Relaxed surfaces of Y2O3 (Ia-3)

Miller indices refer to the conventional cell with roughly a = 10.6 Å. A slab's termination, or an adsorbate's site, needn't be the most stable one. Unless it was free, the lattice is the bulk crystal's, which may come from another functional.

A (111) slab with H2O added as an adsorbate (2 H, 73 O and 48 Y atoms), relaxed in r2SCAN with the first 40 atoms held:
123
Lattice="15.0054 0 0 7.5027 12.9951 0 0 0 23.5372" pbc="T T F"
O 15.029 2.083 6.5
O 9.293 11.93 6.5
O 20.688 11.974 6.5
O 3.821 1.947 6.815
O 11.405 2.336 6.815
O 7.276 8.709 6.815
O 7.313 2.231 6.946
O 9.413 5.218 6.947
O 5.777 5.543 6.946
O 12.966 5.197 6.96
O 19.023 8.631 6.96
O 13.021 12.159 6.96
Y -0.002 -0.001 7.246
Y 9.389 3.005 7.308
Y 5.408 3.358 7.308
Y 7.705 6.629 7.308
Y 11.599 0.19 7.392
Y 1.865 2.852 7.393
Y 9.038 9.95 7.393
Y 7.398 0.077 7.538
Y 13.375 3.112 7.534
Y 11.236 6.369 7.538
Y 3.868 6.546 7.538
Y 20.625 10.028 7.535
Y 11.011 12.848 7.535
Y 14.68 6.318 7.757
Y 17.196 9.555 7.757
Y 13.134 10.115 7.758
O 16.668 7.332 7.861
O 13.019 7.886 7.859
O 15.323 10.769 7.86
O 9.488 0.752 8.137
O 3.408 4.399 8.137
O 9.606 7.841 8.137
O 15.354 4.267 8.301
O 11.022 10.557 8.302
O 18.635 11.164 8.302
O 1.698 1.042 8.575
O 13.25 0.95 8.574
O 7.554 11 8.575
O 5.766 3.248 9.48
O 9.304 3.372 9.479
O 7.428 6.37 9.478
O 7.161 0.066 9.713
O 11.365 6.169 9.714
O 3.974 6.755 9.714
O 12.988 3.514 9.866
O 14.708 6.543 9.939
O 16.987 9.469 9.94
O 20.463 9.489 9.865
O 13.319 9.975 9.938
O 11.556 12.98 9.863
Y 9.128 1.187 10.307
Y 3.957 4.49 10.31
Y 16.836 7.245 10.335
Y 9.408 7.316 10.309
Y 12.858 7.784 10.335
Y 15.317 10.959 10.33
Y 7.498 4.332 10.52
Y 15 4.326 10.521
Y 11.252 10.829 10.518
Y 18.766 10.839 10.525
Y 2.141 0.877 10.704
Y 5.589 1.345 10.728
Y 13.167 1.402 10.71
Y 11.042 4.171 10.725
Y 5.867 7.477 10.727
Y 7.191 10.697 10.706
O 15.292 2.112 11.108
O 9.195 11.682 11.096
O 20.534 12.183 11.104
O 17.015 5.145 11.178
O 10.949 8.677 11.175
O 17.041 12.171 11.179
O 11.018 1.902 11.329
O 3.635 2.492 11.324
O 7.839 8.585 11.322
O 7.569 2.288 11.56
O 5.693 5.291 11.56
O 9.234 5.413 11.559
O 13.304 7.62 12.465
O 16.757 7.718 12.466
O 14.948 10.658 12.463
O 14.648 4.391 12.74
O 18.868 10.516 12.749
O 11.482 11.098 12.736
O 5.39 0.822 12.902
O 11.591 4.262 12.902
O 5.509 7.915 12.9
O 7.2 10.875 13.133
O 1.977 0.775 13.179
O 13.321 1.318 13.176
Y 15.316 2.338 13.289
Y 9.371 11.54 13.279
Y 20.35 12.073 13.333
Y 11.132 2.129 13.494
Y 3.759 2.293 13.5
Y 16.63 5.55 13.504
Y 7.604 8.585 13.496
Y 11.492 8.808 13.503
Y 16.867 11.626 13.486
Y 13.136 5.81 13.646
Y 18.408 8.481 13.645
Y 13.46 11.707 13.646
Y 7.291 2.034 13.731
Y 9.588 5.306 13.73
Y 5.607 5.659 13.731
Y 15.001 8.663 13.793
O 9.22 3.123 14.09
O 5.583 3.446 14.093
O 2.028 3.463 14.077
O 7.683 6.429 14.092
O 9.483 9.496 14.081
O 10.938 0.052 14.16
O 18.598 6.333 14.227
O 11.179 6.714 14.223
O 15.221 12.947 14.224
O 14.977 6.58 14.54
O 13.21 9.727 14.539
O 16.817 9.693 14.542
H 19.212 12.467 15.426
O 20.057 12.01 15.781
H 19.816 11.458 16.528

A (111) slab with H2O added as an adsorbate (2 H, 73 O and 48 Y atoms), relaxed in r2SCAN with the first 40 atoms held:
123
Lattice="15.0054 0 0 7.5027 12.9951 0 0 0 23.5372" pbc="T T F"
O 15.029 2.083 6.5
O 9.293 11.93 6.5
O 20.688 11.974 6.5
O 3.821 1.947 6.815
O 11.405 2.336 6.815
O 7.276 8.709 6.815
O 7.313 2.231 6.946
O 9.413 5.218 6.947
O 5.777 5.543 6.946
O 12.966 5.197 6.96
O 19.023 8.631 6.96
O 13.021 12.159 6.96
Y -0.002 -0.001 7.246
Y 9.389 3.005 7.308
Y 5.408 3.358 7.308
Y 7.705 6.629 7.308
Y 11.599 0.19 7.392
Y 1.865 2.852 7.393
Y 9.038 9.95 7.393
Y 7.398 0.077 7.538
Y 13.375 3.112 7.534
Y 11.236 6.369 7.538
Y 3.868 6.546 7.538
Y 20.625 10.028 7.535
Y 11.011 12.848 7.535
Y 14.68 6.318 7.757
Y 17.196 9.555 7.757
Y 13.134 10.115 7.758
O 16.668 7.332 7.861
O 13.019 7.886 7.859
O 15.323 10.769 7.86
O 9.488 0.752 8.137
O 3.408 4.399 8.137
O 9.606 7.841 8.137
O 15.354 4.267 8.301
O 11.022 10.557 8.302
O 18.635 11.164 8.302
O 1.698 1.042 8.575
O 13.25 0.95 8.574
O 7.554 11 8.575
O 5.758 3.237 9.477
O 9.279 3.361 9.468
O 7.421 6.377 9.471
O 7.162 0.067 9.717
O 11.367 6.183 9.709
O 3.978 6.756 9.709
O 12.997 3.523 9.848
O 14.724 6.554 9.933
O 16.977 9.464 9.938
O 20.461 9.48 9.858
O 11.54 12.976 9.884
O 13.317 9.959 9.954
Y 9.158 1.196 10.337
Y 3.973 4.48 10.298
Y 16.84 7.247 10.306
Y 9.41 7.318 10.307
Y 15.311 10.972 10.32
Y 12.87 7.754 10.392
Y 7.495 4.329 10.507
Y 14.996 4.328 10.51
Y 11.248 10.827 10.531
Y 18.755 10.827 10.511
Y 2.106 0.901 10.73
Y 5.586 1.338 10.734
Y 13.166 1.41 10.713
Y 11.029 4.16 10.677
Y 5.87 7.476 10.723
Y 7.188 10.694 10.698
O 9.182 11.691 11.115
O 20.516 12.156 11.065
O 15.291 2.171 11.154
O 17.046 5.152 11.164
O 10.967 8.657 11.218
O 17.037 12.161 11.185
O 3.63 2.492 11.334
O 7.84 8.594 11.323
O 11.047 1.93 11.352
O 9.198 5.423 11.531
O 7.57 2.292 11.562
O 5.69 5.29 11.557
O 16.717 7.696 12.463
O 14.931 10.665 12.462
O 13.338 7.522 12.551
O 14.712 4.522 12.714
O 18.849 10.497 12.736
O 11.546 4.352 12.772
O 11.477 11.097 12.753
O 5.388 0.821 12.909
O 5.497 7.915 12.897
O 13.37 1.232 13.028
O 1.934 0.796 13.234
O 7.177 10.873 13.177
Y 9.36 11.552 13.294
Y 20.314 12.1 13.254
Y 15.205 2.437 13.386
Y 16.704 5.52 13.394
Y 3.742 2.274 13.504
Y 7.597 8.59 13.496
Y 11.491 8.766 13.528
Y 16.905 11.682 13.507
Y 11.321 2.218 13.62
Y 18.391 8.487 13.627
Y 7.33 2.052 13.731
Y 9.564 5.298 13.7
Y 5.61 5.653 13.723
Y 14.975 8.741 13.679
Y 13.448 11.73 13.654
Y 13.034 5.594 13.762
O 11.011 0.08 14.079
O 9.273 3.131 14.095
O 5.589 3.443 14.089
O 2.035 3.497 14.074
O 7.667 6.428 14.087
O 9.484 9.486 14.083
O 18.587 6.337 14.218
O 15.222 12.956 14.227
O 11.165 6.676 14.281
O 13.221 9.724 14.537
O 16.789 9.687 14.516
O 15.037 6.581 14.766
O 13.133 3.416 14.882
H 15.235 6.605 15.706
H 13.194 3.325 15.837

A (111) slab with NH3 added as an adsorbate (3 H, 1 N, 72 O and 48 Y atoms), relaxed in r2SCAN with the first 40 atoms held:
124
Lattice="15.0054 0 0 7.5027 12.9951 0 0 0 23.5372" pbc="T T F"
O 15.029 2.083 6.5
O 9.293 11.93 6.5
O 20.688 11.974 6.5
O 3.821 1.947 6.815
O 11.405 2.336 6.815
O 7.276 8.709 6.815
O 7.313 2.231 6.946
O 9.413 5.218 6.947
O 5.777 5.543 6.946
O 12.966 5.197 6.96
O 19.023 8.631 6.96
O 13.021 12.159 6.96
Y -0.002 -0.001 7.246
Y 9.389 3.005 7.308
Y 5.408 3.358 7.308
Y 7.705 6.629 7.308
Y 11.599 0.19 7.392
Y 1.865 2.852 7.393
Y 9.038 9.95 7.393
Y 7.398 0.077 7.538
Y 13.375 3.112 7.534
Y 11.236 6.369 7.538
Y 3.868 6.546 7.538
Y 20.625 10.028 7.535
Y 11.011 12.848 7.535
Y 14.68 6.318 7.757
Y 17.196 9.555 7.757
Y 13.134 10.115 7.758
O 16.668 7.332 7.861
O 13.019 7.886 7.859
O 15.323 10.769 7.86
O 9.488 0.752 8.137
O 3.408 4.399 8.137
O 9.606 7.841 8.137
O 15.354 4.267 8.301
O 11.022 10.557 8.302
O 18.635 11.164 8.302
O 1.698 1.042 8.575
O 13.25 0.95 8.574
O 7.554 11 8.575
O 5.766 3.244 9.479
O 9.303 3.369 9.478
O 7.427 6.374 9.478
O 7.162 0.065 9.714
O 11.364 6.171 9.714
O 3.979 6.755 9.713
O 12.989 3.517 9.863
O 14.713 6.544 9.938
O 16.986 9.467 9.937
O 20.466 9.49 9.864
O 13.318 9.971 9.941
O 11.556 12.978 9.865
Y 9.134 1.184 10.311
Y 3.961 4.488 10.308
Y 16.84 7.242 10.329
Y 9.409 7.318 10.308
Y 15.315 10.959 10.335
Y 12.863 7.777 10.358
Y 7.499 4.33 10.516
Y 15 4.333 10.521
Y 11.255 10.825 10.52
Y 18.754 10.828 10.519
Y 2.144 0.876 10.704
Y 5.593 1.341 10.731
Y 13.17 1.418 10.702
Y 11.039 4.173 10.722
Y 5.868 7.477 10.729
Y 7.189 10.697 10.704
O 15.297 2.117 11.102
O 9.189 11.679 11.101
O 20.525 12.19 11.101
O 17.019 5.141 11.171
O 10.948 8.676 11.178
O 17.044 12.165 11.177
O 11.026 1.903 11.325
O 3.637 2.49 11.328
O 7.84 8.597 11.325
O 7.573 2.287 11.562
O 5.696 5.288 11.56
O 9.227 5.415 11.555
O 13.3 7.608 12.487
O 16.765 7.712 12.456
O 14.949 10.658 12.464
O 14.658 4.396 12.74
O 18.875 10.494 12.738
O 11.486 11.097 12.738
O 5.395 0.819 12.906
O 11.581 4.264 12.886
O 5.515 7.909 12.902
O 1.983 0.775 13.183
O 13.341 1.331 13.183
O 7.181 10.888 13.18
Y 15.327 2.347 13.281
Y 9.373 11.539 13.281
Y 20.314 12.102 13.28
Y 11.136 2.119 13.501
Y 3.766 2.291 13.502
Y 16.64 5.551 13.493
Y 7.607 8.583 13.5
Y 11.499 8.799 13.504
Y 16.885 11.628 13.506
Y 18.408 8.472 13.645
Y 7.297 2.029 13.732
Y 9.585 5.301 13.724
Y 5.613 5.656 13.731
Y 13.117 5.752 13.698
Y 13.467 11.701 13.65
Y 15 8.654 13.781
O 10.985 0.032 14.083
O 9.225 3.116 14.103
O 5.589 3.441 14.099
O 2.035 3.464 14.094
O 7.684 6.429 14.102
O 9.484 9.499 14.085
O 18.605 6.326 14.229
O 11.155 6.717 14.228
O 15.227 12.945 14.232
O 16.821 9.681 14.538
O 15.021 6.587 14.56
O 13.214 9.721 14.551
N 13.26 5.051 16.176
H 14.118 5.611 16.18
H 13.427 4.199 16.698
H 12.545 5.571 16.674

A (111) slab with NH3 added as an adsorbate (3 H, 1 N, 72 O and 48 Y atoms), relaxed in r2SCAN with the first 40 atoms held:
124
Lattice="15.0054 0 0 7.5027 12.9951 0 0 0 23.5372" pbc="T T F"
O 15.029 2.083 6.5
O 9.293 11.93 6.5
O 20.688 11.974 6.5
O 3.821 1.947 6.815
O 11.405 2.336 6.815
O 7.276 8.709 6.815
O 7.313 2.231 6.946
O 9.413 5.218 6.947
O 5.777 5.543 6.946
O 12.966 5.197 6.96
O 19.023 8.631 6.96
O 13.021 12.159 6.96
Y -0.002 -0.001 7.246
Y 9.389 3.005 7.308
Y 5.408 3.358 7.308
Y 7.705 6.629 7.308
Y 11.599 0.19 7.392
Y 1.865 2.852 7.393
Y 9.038 9.95 7.393
Y 7.398 0.077 7.538
Y 13.375 3.112 7.534
Y 11.236 6.369 7.538
Y 3.868 6.546 7.538
Y 20.625 10.028 7.535
Y 11.011 12.848 7.535
Y 14.68 6.318 7.757
Y 17.196 9.555 7.757
Y 13.134 10.115 7.758
O 16.668 7.332 7.861
O 13.019 7.886 7.859
O 15.323 10.769 7.86
O 9.488 0.752 8.137
O 3.408 4.399 8.137
O 9.606 7.841 8.137
O 15.354 4.267 8.301
O 11.022 10.557 8.302
O 18.635 11.164 8.302
O 1.698 1.042 8.575
O 13.25 0.95 8.574
O 7.554 11 8.575
O 5.765 3.246 9.479
O 9.3 3.372 9.477
O 7.426 6.375 9.478
O 7.164 0.066 9.715
O 11.363 6.171 9.714
O 3.975 6.756 9.715
O 12.992 3.521 9.861
O 14.709 6.545 9.939
O 16.983 9.466 9.938
O 20.465 9.488 9.863
O 13.316 9.975 9.939
O 11.556 12.978 9.864
Y 9.146 1.189 10.317
Y 3.958 4.489 10.31
Y 16.835 7.243 10.335
Y 9.408 7.317 10.308
Y 12.856 7.782 10.336
Y 15.315 10.962 10.335
Y 7.5 4.33 10.514
Y 15.001 4.329 10.518
Y 11.253 10.827 10.52
Y 18.754 10.827 10.517
Y 2.143 0.877 10.702
Y 5.595 1.343 10.726
Y 13.161 1.419 10.707
Y 11.041 4.163 10.728
Y 5.867 7.476 10.728
Y 7.187 10.696 10.701
O 15.301 2.12 11.099
O 9.188 11.68 11.101
O 20.523 12.185 11.094
O 17.017 5.144 11.178
O 10.947 8.677 11.179
O 17.044 12.164 11.179
O 11.034 1.91 11.326
O 3.638 2.491 11.325
O 7.838 8.596 11.326
O 7.575 2.291 11.56
O 5.694 5.289 11.56
O 9.226 5.416 11.556
O 13.299 7.62 12.469
O 16.751 7.711 12.466
O 14.949 10.66 12.467
O 14.65 4.393 12.74
O 18.87 10.493 12.736
O 11.483 11.099 12.74
O 5.398 0.821 12.901
O 11.582 4.28 12.89
O 5.511 7.91 12.902
O 1.985 0.774 13.181
O 13.352 1.315 13.164
O 7.178 10.888 13.181
Y 15.327 2.342 13.277
Y 9.369 11.542 13.28
Y 20.311 12.102 13.273
Y 3.766 2.293 13.499
Y 16.628 5.549 13.505
Y 7.6 8.587 13.499
Y 11.492 8.81 13.508
Y 16.888 11.634 13.505
Y 11.175 2.141 13.566
Y 13.13 5.807 13.646
Y 18.404 8.472 13.643
Y 13.467 11.708 13.648
Y 7.296 2.036 13.726
Y 9.59 5.31 13.721
Y 5.61 5.657 13.73
Y 15.001 8.663 13.794
O 10.99 0.027 14.105
O 9.209 3.136 14.129
O 5.588 3.444 14.098
O 2.035 3.464 14.083
O 7.684 6.435 14.099
O 9.481 9.499 14.084
O 18.599 6.326 14.227
O 11.178 6.716 14.24
O 15.229 12.952 14.238
O 14.974 6.577 14.545
O 13.211 9.729 14.544
O 16.82 9.685 14.542
N 11.442 2.484 16.117
H 10.464 2.756 16.195
H 11.502 1.527 16.449
H 11.976 3.066 16.751

A (111) slab with NH3 added as an adsorbate (3 H, 1 N, 72 O and 48 Y atoms), relaxed in r2SCAN with the first 40 atoms held:
124
Lattice="15.0054 0 0 7.5027 12.9951 0 0 0 23.5372" pbc="T T F"
O 15.029 2.083 6.5
O 9.293 11.93 6.5
O 20.688 11.974 6.5
O 3.821 1.947 6.815
O 11.405 2.336 6.815
O 7.276 8.709 6.815
O 7.313 2.231 6.946
O 9.413 5.218 6.947
O 5.777 5.543 6.946
O 12.966 5.197 6.96
O 19.023 8.631 6.96
O 13.021 12.159 6.96
Y -0.002 -0.001 7.246
Y 9.389 3.005 7.308
Y 5.408 3.358 7.308
Y 7.705 6.629 7.308
Y 11.599 0.19 7.392
Y 1.865 2.852 7.393
Y 9.038 9.95 7.393
Y 7.398 0.077 7.538
Y 13.375 3.112 7.534
Y 11.236 6.369 7.538
Y 3.868 6.546 7.538
Y 20.625 10.028 7.535
Y 11.011 12.848 7.535
Y 14.68 6.318 7.757
Y 17.196 9.555 7.757
Y 13.134 10.115 7.758
O 16.668 7.332 7.861
O 13.019 7.886 7.859
O 15.323 10.769 7.86
O 9.488 0.752 8.137
O 3.408 4.399 8.137
O 9.606 7.841 8.137
O 15.354 4.267 8.301
O 11.022 10.557 8.302
O 18.635 11.164 8.302
O 1.698 1.042 8.575
O 13.25 0.95 8.574
O 7.554 11 8.575
O 5.768 3.248 9.479
O 9.303 3.374 9.477
O 7.429 6.374 9.48
O 7.161 0.064 9.713
O 11.364 6.173 9.714
O 3.977 6.757 9.713
O 12.991 3.52 9.865
O 14.709 6.543 9.939
O 16.983 9.467 9.937
O 20.466 9.488 9.863
O 13.315 9.978 9.939
O 11.55 12.981 9.865
Y 9.133 1.186 10.308
Y 3.962 4.491 10.308
Y 16.834 7.244 10.33
Y 9.41 7.318 10.31
Y 12.859 7.786 10.334
Y 15.315 10.96 10.336
Y 7.502 4.331 10.519
Y 15.009 4.315 10.524
Y 11.249 10.834 10.52
Y 18.755 10.829 10.517
Y 2.127 0.89 10.71
Y 5.59 1.343 10.723
Y 13.178 1.418 10.71
Y 11.043 4.17 10.724
Y 5.869 7.477 10.728
Y 7.189 10.698 10.702
O 15.293 2.118 11.112
O 9.184 11.69 11.108
O 20.524 12.181 11.092
O 17.022 5.148 11.174
O 10.949 8.679 11.178
O 17.042 12.167 11.177
O 11.018 1.909 11.32
O 3.636 2.493 11.322
O 7.841 8.597 11.326
O 7.572 2.289 11.558
O 5.696 5.29 11.561
O 9.234 5.415 11.559
O 13.309 7.625 12.465
O 16.756 7.715 12.464
O 14.952 10.654 12.467
O 14.667 4.4 12.744
O 18.87 10.495 12.735
O 11.481 11.102 12.74
O 5.4 0.82 12.897
O 11.597 4.263 12.899
O 5.516 7.912 12.902
O 13.319 1.315 13.127
O 1.976 0.786 13.215
O 7.18 10.889 13.183
Y 9.368 11.549 13.286
Y 20.313 12.104 13.273
Y 15.297 2.352 13.356
Y 11.139 2.112 13.492
Y 3.771 2.292 13.491
Y 16.639 5.562 13.484
Y 7.606 8.587 13.5
Y 11.493 8.812 13.504
Y 16.886 11.63 13.505
Y 13.139 5.81 13.633
Y 18.41 8.477 13.644
Y 13.468 11.707 13.644
Y 7.301 2.033 13.728
Y 9.596 5.303 13.728
Y 5.614 5.658 13.731
Y 15.004 8.663 13.797
O 10.985 0.03 14.087
O 9.228 3.121 14.094
O 5.595 3.443 14.097
O 2.073 3.493 14.101
O 7.69 6.431 14.096
O 9.484 9.503 14.086
O 18.605 6.335 14.228
O 11.185 6.715 14.226
O 15.228 12.947 14.228
O 13.212 9.728 14.543
O 16.822 9.682 14.544
O 14.979 6.569 14.551
H 15.955 3.153 15.837
N 15.002 2.787 15.931
H 14.445 3.551 16.297
H 15.005 2.069 16.646

A (111) slab with NH3 added as an adsorbate (3 H, 1 N, 72 O and 48 Y atoms), relaxed in r2SCAN with the first 40 atoms held:
124
Lattice="15.0054 0 0 7.5027 12.9951 0 0 0 23.5372" pbc="T T F"
O 15.029 2.083 6.5
O 9.293 11.93 6.5
O 20.688 11.974 6.5
O 3.821 1.947 6.815
O 11.405 2.336 6.815
O 7.276 8.709 6.815
O 7.313 2.231 6.946
O 9.413 5.218 6.947
O 5.777 5.543 6.946
O 12.966 5.197 6.96
O 19.023 8.631 6.96
O 13.021 12.159 6.96
Y -0.002 -0.001 7.246
Y 9.389 3.005 7.308
Y 5.408 3.358 7.308
Y 7.705 6.629 7.308
Y 11.599 0.19 7.392
Y 1.865 2.852 7.393
Y 9.038 9.95 7.393
Y 7.398 0.077 7.538
Y 13.375 3.112 7.534
Y 11.236 6.369 7.538
Y 3.868 6.546 7.538
Y 20.625 10.028 7.535
Y 11.011 12.848 7.535
Y 14.68 6.318 7.757
Y 17.196 9.555 7.757
Y 13.134 10.115 7.758
O 16.668 7.332 7.861
O 13.019 7.886 7.859
O 15.323 10.769 7.86
O 9.488 0.752 8.137
O 3.408 4.399 8.137
O 9.606 7.841 8.137
O 15.354 4.267 8.301
O 11.022 10.557 8.302
O 18.635 11.164 8.302
O 1.698 1.042 8.575
O 13.25 0.95 8.574
O 7.554 11 8.575
O 5.755 3.239 9.475
O 9.269 3.362 9.463
O 7.413 6.384 9.469
O 7.165 0.063 9.715
O 11.363 6.185 9.707
O 3.972 6.756 9.711
O 13 3.527 9.848
O 14.723 6.548 9.937
O 16.982 9.463 9.942
O 20.46 9.491 9.863
O 11.553 12.97 9.872
O 13.32 9.955 9.952
Y 9.164 1.197 10.336
Y 3.967 4.48 10.299
Y 16.838 7.246 10.312
Y 9.405 7.324 10.306
Y 15.313 10.969 10.321
Y 12.868 7.751 10.396
Y 7.49 4.332 10.503
Y 14.984 4.336 10.518
Y 11.257 10.817 10.528
Y 18.755 10.836 10.518
Y 2.138 0.88 10.706
Y 5.6 1.337 10.724
Y 13.153 1.424 10.716
Y 11.02 4.161 10.667
Y 5.866 7.481 10.722
Y 7.185 10.704 10.702
O 15.311 2.152 11.115
O 9.19 11.679 11.105
O 20.517 12.182 11.085
O 17.031 5.143 11.175
O 10.964 8.658 11.213
O 17.035 12.16 11.185
O 11.051 1.931 11.332
O 3.642 2.488 11.327
O 7.834 8.603 11.324
O 9.182 5.432 11.52
O 7.571 2.292 11.555
O 5.683 5.292 11.555
O 13.336 7.533 12.549
O 16.712 7.687 12.468
O 14.932 10.662 12.462
O 11.519 4.366 12.746
O 18.86 10.506 12.744
O 11.484 11.093 12.748
O 14.695 4.456 12.762
O 5.402 0.816 12.898
O 5.489 7.916 12.893
O 13.391 1.299 13.11
O 1.979 0.78 13.196
O 7.177 10.892 13.179
Y 15.321 2.36 13.295
Y 9.37 11.537 13.284
Y 20.31 12.13 13.271
Y 16.693 5.51 13.413
Y 3.785 2.275 13.495
Y 7.586 8.601 13.496
Y 11.495 8.764 13.525
Y 16.904 11.68 13.508
Y 18.386 8.487 13.626
Y 7.335 2.049 13.726
Y 11.281 2.249 13.666
Y 9.547 5.314 13.687
Y 5.605 5.66 13.721
Y 14.97 8.734 13.685
Y 13.454 11.725 13.655
Y 13.001 5.578 13.781
O 10.999 0.089 14.067
O 9.24 3.152 14.089
O 5.603 3.446 14.084
O 2.07 3.482 14.066
O 7.654 6.444 14.086
O 9.481 9.485 14.075
O 18.58 6.335 14.219
O 15.223 12.954 14.23
O 11.141 6.689 14.266
O 13.221 9.724 14.542
O 16.79 9.686 14.513
O 15.034 6.579 14.76
N 12.614 3.62 15.269
H 15.192 6.579 15.708
H 13.333 3.145 15.813
H 11.998 3.965 16.008

A (111) slab (72 O and 48 Y atoms), relaxed in r2SCAN with the first 40 atoms held:
120
Lattice="15.0054 0 0 7.5027 12.9951 0 0 0 23.5372" pbc="T T F"
O 15.029 2.083 6.5
O 9.293 11.93 6.5
O 20.688 11.974 6.5
O 3.821 1.947 6.815
O 11.405 2.336 6.815
O 7.276 8.709 6.815
O 7.313 2.231 6.946
O 9.413 5.218 6.947
O 5.777 5.543 6.946
O 12.966 5.197 6.96
O 19.023 8.631 6.96
O 13.021 12.159 6.96
Y -0.002 -0.001 7.246
Y 9.389 3.005 7.308
Y 5.408 3.358 7.308
Y 7.705 6.629 7.308
Y 11.599 0.19 7.392
Y 1.865 2.852 7.393
Y 9.038 9.95 7.393
Y 7.398 0.077 7.538
Y 13.375 3.112 7.534
Y 11.236 6.369 7.538
Y 3.868 6.546 7.538
Y 20.625 10.028 7.535
Y 11.011 12.848 7.535
Y 14.68 6.318 7.757
Y 17.196 9.555 7.757
Y 13.134 10.115 7.758
O 16.668 7.332 7.861
O 13.019 7.886 7.859
O 15.323 10.769 7.86
O 9.488 0.752 8.137
O 3.408 4.399 8.137
O 9.606 7.841 8.137
O 15.354 4.267 8.301
O 11.022 10.557 8.302
O 18.635 11.164 8.302
O 1.698 1.042 8.575
O 13.25 0.95 8.574
O 7.554 11 8.575
O 5.767 3.247 9.479
O 9.305 3.371 9.479
O 7.429 6.373 9.479
O 7.162 0.065 9.713
O 11.364 6.17 9.713
O 3.976 6.756 9.714
O 12.989 3.518 9.863
O 14.709 6.545 9.937
O 16.985 9.466 9.938
O 20.466 9.49 9.863
O 13.317 9.976 9.938
O 11.555 12.978 9.864
Y 9.133 1.185 10.31
Y 3.96 4.49 10.31
Y 16.837 7.243 10.335
Y 9.409 7.317 10.31
Y 12.857 7.784 10.335
Y 15.316 10.96 10.335
Y 7.5 4.331 10.52
Y 15.003 4.331 10.52
Y 11.252 10.828 10.52
Y 18.755 10.828 10.519
Y 2.144 0.877 10.704
Y 5.593 1.344 10.729
Y 13.17 1.418 10.704
Y 11.041 4.172 10.729
Y 5.868 7.476 10.729
Y 7.188 10.696 10.704
O 15.298 2.117 11.1
O 9.188 11.68 11.1
O 20.524 12.19 11.1
O 17.017 5.143 11.175
O 10.949 8.677 11.175
O 17.044 12.166 11.175
O 11.025 1.905 11.325
O 3.638 2.491 11.325
O 7.839 8.595 11.325
O 7.572 2.288 11.56
O 5.696 5.29 11.559
O 9.234 5.414 11.559
O 13.303 7.619 12.464
O 16.757 7.711 12.464
O 14.95 10.656 12.464
O 14.653 4.394 12.737
O 18.875 10.494 12.737
O 11.482 11.099 12.737
O 5.395 0.82 12.901
O 11.593 4.262 12.902
O 5.514 7.909 12.901
O 1.982 0.775 13.178
O 13.339 1.328 13.176
O 7.181 10.887 13.177
Y 15.326 2.344 13.281
Y 9.37 11.541 13.281
Y 20.314 12.102 13.281
Y 11.133 2.115 13.5
Y 3.765 2.293 13.501
Y 16.631 5.55 13.504
Y 7.603 8.584 13.501
Y 11.493 8.809 13.504
Y 16.885 11.629 13.504
Y 13.135 5.81 13.645
Y 18.408 8.472 13.645
Y 13.467 11.706 13.646
Y 7.296 2.032 13.731
Y 9.593 5.303 13.731
Y 5.612 5.656 13.731
Y 15.004 8.662 13.793
O 10.984 0.031 14.079
O 9.224 3.119 14.092
O 5.589 3.444 14.092
O 2.035 3.464 14.079
O 7.688 6.43 14.092
O 9.482 9.498 14.079
O 18.602 6.325 14.223
O 11.18 6.715 14.224
O 15.229 12.947 14.223
O 14.978 6.578 14.538
O 13.211 9.727 14.538
O 16.822 9.682 14.538
